Relaxed surfaces of CrNbO4 (P-421m)

Miller indices refer to the conventional cell with roughly a = 4.7 Å, c = 6.0 Å. A slab's termination, or an adsorbate's site, needn't be the most stable one. Unless it was free, the lattice is the bulk crystal's, which may come from another functional.

A (110) slab with H2O added as an adsorbate (12 Cr, 2 H, 12 Nb and 49 O atoms), relaxed in r2SCAN with the first 24 atoms held:
75
Lattice="6.5803 0 0 0 12.0337 0 0 0 23.9884" pbc="T T F"
O 1.641 0.696 6.144
O 1.643 6.713 6.144
O 1.641 3.736 6.256
O 1.642 9.753 6.257
Nb 1.642 2.161 7.219
Nb 1.639 8.177 7.218
O 3.726 2.262 7.295
O 6.138 2.26 7.294
O 3.67 5.223 7.333
O 6.193 5.225 7.329
O 3.724 8.277 7.298
O 6.136 8.279 7.292
O 3.669 11.241 7.332
O 6.192 11.24 7.331
Cr 1.642 5.253 7.444
Cr 1.64 11.27 7.445
Cr 4.931 0.734 7.499
Cr 4.931 6.751 7.499
Nb 4.933 3.809 7.631
Nb 4.929 9.826 7.631
O 1.641 0.82 8.751
O 1.639 3.749 8.796
O 1.64 6.837 8.751
O 1.639 9.766 8.796
O 4.91 0.757 9.395
O 4.914 6.775 9.388
O 4.92 3.791 9.487
O 4.919 9.812 9.491
Cr 1.623 0.816 10.742
O 0.285 2.303 10.722
Nb 1.629 3.918 10.73
O 0.299 5.312 10.728
Cr 4.929 5.298 10.733
Cr 1.637 6.829 10.742
Nb 4.932 8.114 10.744
O 0.291 8.307 10.723
Nb 1.635 9.941 10.738
O 0.297 11.33 10.715
Cr 4.932 11.321 10.749
Nb 4.922 2.076 10.772
O 2.976 2.308 10.77
O 2.973 5.296 10.764
O 2.983 8.327 10.763
O 2.971 11.321 10.775
O 4.957 3.795 11.983
O 4.98 9.801 11.982
O 4.953 0.763 12.116
O 4.929 6.772 12.09
O 1.556 0.83 12.738
O 1.557 3.739 12.706
O 1.621 6.836 12.737
O 1.543 9.768 12.694
Nb 4.904 3.817 13.841
Nb 4.966 9.834 13.845
Cr 1.606 5.266 14.038
Cr 4.904 6.759 13.983
O 3.608 11.178 14.015
Cr 1.619 11.269 14.025
Cr 4.827 0.731 14.11
O 3.646 2.317 14.073
O 3.639 5.223 14.136
Nb 1.564 2.194 14.243
O 6.164 5.24 14.174
O 3.706 8.295 14.174
O 6.12 8.261 14.204
O 6.154 11.265 14.221
O 6.073 2.269 14.324
Nb 1.641 8.187 14.265
O 1.631 3.742 15.237
O 1.625 9.765 15.23
O 1.632 6.722 15.343
O 1.797 0.717 15.353
H 3.323 0.599 16.028
O 4.331 0.581 16.084
H 4.615 1.295 16.664

A (110) slab with H2O added as an adsorbate (12 Cr, 2 H, 12 Nb and 49 O atoms), relaxed in r2SCAN with the first 24 atoms held:
75
Lattice="6.5803 0 0 0 12.0337 0 0 0 23.9884" pbc="T T F"
O 1.641 0.696 6.144
O 1.643 6.713 6.144
O 1.641 3.736 6.256
O 1.642 9.753 6.257
Nb 1.642 2.161 7.219
Nb 1.639 8.177 7.218
O 3.726 2.262 7.295
O 6.138 2.26 7.294
O 3.67 5.223 7.333
O 6.193 5.225 7.329
O 3.724 8.277 7.298
O 6.136 8.279 7.292
O 3.669 11.241 7.332
O 6.192 11.24 7.331
Cr 1.642 5.253 7.444
Cr 1.64 11.27 7.445
Cr 4.931 0.734 7.499
Cr 4.931 6.751 7.499
Nb 4.933 3.809 7.631
Nb 4.929 9.826 7.631
O 1.641 0.82 8.751
O 1.639 3.749 8.796
O 1.64 6.837 8.751
O 1.639 9.766 8.796
O 4.931 0.734 9.391
O 4.932 6.844 9.413
O 4.933 3.788 9.484
O 4.932 9.809 9.492
Cr 1.64 0.799 10.729
Nb 4.931 2.083 10.71
O 0.297 2.296 10.735
O 2.986 2.295 10.737
Nb 1.641 3.911 10.728
O 0.308 5.296 10.725
O 2.977 5.293 10.721
Cr 4.932 5.337 10.698
Cr 1.645 6.812 10.668
Nb 1.643 9.913 10.724
O 0.322 8.292 10.764
O 2.962 8.296 10.764
O 0.312 11.305 10.759
O 2.972 11.305 10.763
Cr 4.933 11.271 10.799
Nb 4.935 8.212 10.886
O 4.932 3.796 11.973
O 4.933 9.779 12.045
O 4.932 0.767 12.078
O 4.927 6.729 12.085
O 1.634 0.827 12.724
O 1.641 3.739 12.717
O 1.652 6.767 12.702
O 1.631 9.752 12.732
Nb 4.935 3.801 13.821
Cr 4.928 0.737 13.944
Cr 4.927 6.738 13.966
Cr 1.629 11.315 13.96
Cr 1.644 5.198 14.063
Nb 1.617 8.074 14.066
O 3.686 8.243 14.097
O 6.174 8.239 14.074
O 3.634 11.279 14.068
O 6.205 11.261 14.07
O 3.718 2.265 14.186
O 6.141 2.263 14.187
O 3.666 5.206 14.165
O 6.196 5.212 14.165
Nb 4.905 9.849 14.245
Nb 1.641 2.17 14.263
O 1.639 0.683 15.319
O 1.638 3.726 15.268
O 1.648 6.756 15.305
O 1.63 9.793 15.3
H 2.17 9.924 16.085
O 4.937 9.786 16.152
H 5.71 9.935 16.704

A (110) slab with NH3 added as an adsorbate (12 Cr, 3 H, 1 N, 12 Nb and 48 O atoms), relaxed in r2SCAN with the first 24 atoms held:
76
Lattice="6.5803 0 0 0 12.0337 0 0 0 23.9884" pbc="T T F"
O 1.641 0.696 6.144
O 1.643 6.713 6.144
O 1.641 3.736 6.256
O 1.642 9.753 6.257
Nb 1.642 2.161 7.219
Nb 1.639 8.177 7.218
O 3.726 2.262 7.295
O 6.138 2.26 7.294
O 3.67 5.223 7.333
O 6.193 5.225 7.329
O 3.724 8.277 7.298
O 6.136 8.279 7.292
O 3.669 11.241 7.332
O 6.192 11.24 7.331
Cr 1.642 5.253 7.444
Cr 1.64 11.27 7.445
Cr 4.931 0.734 7.499
Cr 4.931 6.751 7.499
Nb 4.933 3.809 7.631
Nb 4.929 9.826 7.631
O 1.641 0.82 8.751
O 1.639 3.749 8.796
O 1.64 6.837 8.751
O 1.639 9.766 8.796
O 4.933 0.826 9.412
O 4.935 6.749 9.39
O 4.935 3.794 9.492
O 4.934 9.805 9.484
Cr 1.636 0.797 10.671
Nb 1.638 3.895 10.724
Cr 1.651 6.816 10.73
Nb 4.934 8.099 10.707
O 0.299 8.309 10.745
O 2.988 8.316 10.729
Nb 1.642 9.929 10.728
O 0.305 11.311 10.724
O 2.974 11.314 10.726
Cr 4.931 11.356 10.696
O 0.323 2.28 10.764
O 2.961 2.276 10.763
O 0.316 5.293 10.768
O 2.974 5.284 10.757
Cr 4.933 5.252 10.802
Nb 4.928 2.199 10.884
O 4.94 3.758 12.044
O 4.926 9.813 11.971
O 4.935 0.715 12.083
O 4.914 6.784 12.078
O 1.629 0.759 12.71
O 1.653 3.735 12.735
O 1.684 6.843 12.73
O 1.646 9.758 12.719
Nb 4.922 9.815 13.816
Cr 4.94 6.758 13.943
Cr 4.93 0.709 13.961
Cr 1.674 5.299 13.968
O 6.242 5.299 14.038
Nb 1.705 2.065 14.079
O 3.695 2.219 14.085
O 6.167 2.206 14.134
O 3.688 5.225 14.147
Cr 1.632 11.219 14.064
O 3.725 8.285 14.208
O 6.15 8.285 14.17
O 3.66 11.227 14.162
O 6.191 11.219 14.172
Nb 5.02 3.827 14.267
Nb 1.644 8.19 14.263
O 1.63 0.741 15.313
O 1.614 3.773 15.3
O 1.641 6.706 15.326
O 1.64 9.745 15.272
H 0.994 3.922 16.022
N 5.071 3.745 16.257
H 5.355 2.943 16.803
H 4.595 4.413 16.851

A (110) slab with NH3 added as an adsorbate (12 Cr, 3 H, 1 N, 12 Nb and 48 O atoms), relaxed in r2SCAN with the first 24 atoms held:
76
Lattice="6.5803 0 0 0 12.0337 0 0 0 23.9884" pbc="T T F"
O 1.641 0.696 6.144
O 1.643 6.713 6.144
O 1.641 3.736 6.256
O 1.642 9.753 6.257
Nb 1.642 2.161 7.219
Nb 1.639 8.177 7.218
O 3.726 2.262 7.295
O 6.138 2.26 7.294
O 3.67 5.223 7.333
O 6.193 5.225 7.329
O 3.724 8.277 7.298
O 6.136 8.279 7.292
O 3.669 11.241 7.332
O 6.192 11.24 7.331
Cr 1.642 5.253 7.444
Cr 1.64 11.27 7.445
Cr 4.931 0.734 7.499
Cr 4.931 6.751 7.499
Nb 4.933 3.809 7.631
Nb 4.929 9.826 7.631
O 1.641 0.82 8.751
O 1.639 3.749 8.796
O 1.64 6.837 8.751
O 1.639 9.766 8.796
O 4.938 0.79 9.399
O 4.939 6.757 9.39
O 4.939 3.794 9.493
O 4.937 9.809 9.488
Cr 1.647 0.811 10.732
O 2.986 2.296 10.744
Nb 1.646 3.916 10.739
O 2.983 5.303 10.742
Cr 1.648 6.827 10.738
Nb 4.934 8.107 10.717
O 0.296 8.317 10.745
O 2.992 8.319 10.729
Nb 1.643 9.941 10.738
O 0.305 11.323 10.745
O 2.982 11.321 10.73
Cr 4.932 11.332 10.724
Nb 4.935 2.133 10.789
O 0.307 2.296 10.76
O 0.31 5.303 10.762
Cr 4.935 5.276 10.772
O 4.93 3.776 12.033
O 4.924 9.811 11.981
O 4.92 0.737 12.083
O 4.919 6.782 12.081
O 1.669 0.805 12.732
O 1.672 3.745 12.7
O 1.673 6.84 12.736
O 1.656 9.761 12.7
Nb 4.93 9.826 13.834
Cr 4.935 0.721 13.962
Nb 4.977 3.82 13.983
Cr 1.656 5.261 14.017
Cr 4.932 6.766 13.954
Cr 1.645 11.262 14.041
O 6.163 2.214 14.104
O 6.223 5.276 14.06
O 6.197 11.231 14.147
Nb 1.668 2.152 14.236
O 3.735 2.246 14.213
O 3.676 5.229 14.161
O 3.727 8.283 14.214
O 6.143 8.282 14.176
O 3.67 11.234 14.172
Nb 1.645 8.182 14.266
O 1.574 3.73 15.244
O 1.634 9.749 15.244
O 1.627 0.706 15.34
O 1.63 6.711 15.345
N 5.355 3.811 16.272
H 6.38 3.859 16.314
H 5.051 2.968 16.747
H 4.969 4.6 16.778

A (110) slab with NH3 added as an adsorbate (12 Cr, 3 H, 1 N, 12 Nb and 48 O atoms), relaxed in r2SCAN with the first 24 atoms held:
76
Lattice="6.5803 0 0 0 12.0337 0 0 0 23.9884" pbc="T T F"
O 1.641 0.696 6.144
O 1.643 6.713 6.144
O 1.641 3.736 6.256
O 1.642 9.753 6.257
Nb 1.642 2.161 7.219
Nb 1.639 8.177 7.218
O 3.726 2.262 7.295
O 6.138 2.26 7.294
O 3.67 5.223 7.333
O 6.193 5.225 7.329
O 3.724 8.277 7.298
O 6.136 8.279 7.292
O 3.669 11.241 7.332
O 6.192 11.24 7.331
Cr 1.642 5.253 7.444
Cr 1.64 11.27 7.445
Cr 4.931 0.734 7.499
Cr 4.931 6.751 7.499
Nb 4.933 3.809 7.631
Nb 4.929 9.826 7.631
O 1.641 0.82 8.751
O 1.639 3.749 8.796
O 1.64 6.837 8.751
O 1.639 9.766 8.796
O 4.939 0.755 9.386
O 4.94 6.775 9.393
O 4.938 3.793 9.49
O 4.936 9.808 9.486
Cr 1.643 0.812 10.742
Nb 4.931 2.094 10.736
O 2.99 2.297 10.735
Nb 1.643 3.925 10.74
O 2.981 5.31 10.732
Cr 4.931 5.308 10.741
Cr 1.648 6.832 10.745
O 2.99 8.321 10.74
Nb 1.646 9.935 10.735
O 2.981 11.326 10.737
Cr 4.933 11.314 10.731
O 0.296 2.305 10.753
O 0.307 5.307 10.757
Nb 4.935 8.09 10.774
O 0.3 8.322 10.76
O 0.306 11.321 10.752
O 4.911 3.789 11.975
O 4.921 9.812 11.981
O 4.932 0.758 12.09
O 4.922 6.773 12.11
O 1.649 0.822 12.742
O 1.681 3.751 12.701
O 1.674 6.839 12.747
O 1.673 9.768 12.704
Nb 4.92 3.808 13.831
Nb 4.94 9.836 13.837
Cr 4.943 0.74 13.981
Cr 1.652 5.249 14.045
Cr 1.653 11.278 14.043
O 6.222 5.181 14.114
Cr 4.97 6.753 14.13
O 3.73 2.254 14.203
O 6.144 2.27 14.19
O 3.683 5.212 14.202
O 3.744 8.307 14.246
O 6.173 8.324 14.158
O 6.204 11.248 14.153
O 3.681 11.256 14.169
Nb 1.644 2.166 14.269
Nb 1.668 8.199 14.258
O 1.648 9.76 15.246
O 1.647 3.74 15.251
O 1.643 0.706 15.351
O 1.591 6.731 15.365
N 5.182 6.716 16.19
H 6.18 6.576 16.362
H 4.648 5.968 16.62
H 4.891 7.584 16.625

A (110) slab (12 Cr, 12 Nb and 48 O atoms), relaxed in r2SCAN with the first 24 atoms held:
72
Lattice="6.5803 0 0 0 12.0337 0 0 0 23.9884" pbc="T T F"
O 1.641 0.696 6.144
O 1.643 6.713 6.144
O 1.641 3.736 6.256
O 1.642 9.753 6.257
Nb 1.642 2.161 7.219
Nb 1.639 8.177 7.218
O 3.726 2.262 7.295
O 6.138 2.26 7.294
O 3.67 5.223 7.333
O 6.193 5.225 7.329
O 3.724 8.277 7.298
O 6.136 8.279 7.292
O 3.669 11.241 7.332
O 6.192 11.24 7.331
Cr 1.642 5.253 7.444
Cr 1.64 11.27 7.445
Cr 4.931 0.734 7.499
Cr 4.931 6.751 7.499
Nb 4.933 3.809 7.631
Nb 4.929 9.826 7.631
O 1.641 0.82 8.751
O 1.639 3.749 8.796
O 1.64 6.837 8.751
O 1.639 9.766 8.796
O 4.935 0.757 9.391
O 4.935 6.775 9.391
O 4.934 3.794 9.492
O 4.933 9.81 9.492
Cr 1.643 0.815 10.743
Nb 4.932 2.096 10.744
O 0.293 2.304 10.747
O 2.991 2.302 10.74
Nb 1.642 3.926 10.744
O 0.303 5.31 10.748
O 2.982 5.311 10.739
Cr 4.932 5.301 10.743
Cr 1.643 6.832 10.744
Nb 4.933 8.113 10.744
O 0.293 8.321 10.748
O 2.992 8.319 10.741
Nb 1.643 9.943 10.745
O 0.303 11.327 10.747
O 2.982 11.328 10.74
Cr 4.932 11.318 10.743
O 4.927 3.793 11.994
O 4.929 9.811 11.995
O 4.931 0.758 12.096
O 4.93 6.774 12.096
O 1.645 0.819 12.736
O 1.653 3.749 12.691
O 1.648 6.836 12.737
O 1.65 9.767 12.691
Nb 4.926 3.808 13.857
Nb 4.935 9.825 13.857
Cr 4.936 0.734 13.988
Cr 1.642 5.253 14.043
Cr 4.937 6.751 13.988
Cr 1.647 11.269 14.042
O 6.197 5.219 14.15
O 3.728 2.258 14.195
O 6.141 2.263 14.19
O 3.673 5.228 14.161
O 3.731 8.276 14.198
O 6.143 8.278 14.187
O 3.674 11.241 14.159
O 6.198 11.238 14.152
Nb 1.641 2.16 14.269
Nb 1.647 8.177 14.269
O 1.645 3.735 15.231
O 1.644 9.752 15.231
O 1.643 0.695 15.344
O 1.641 6.713 15.344
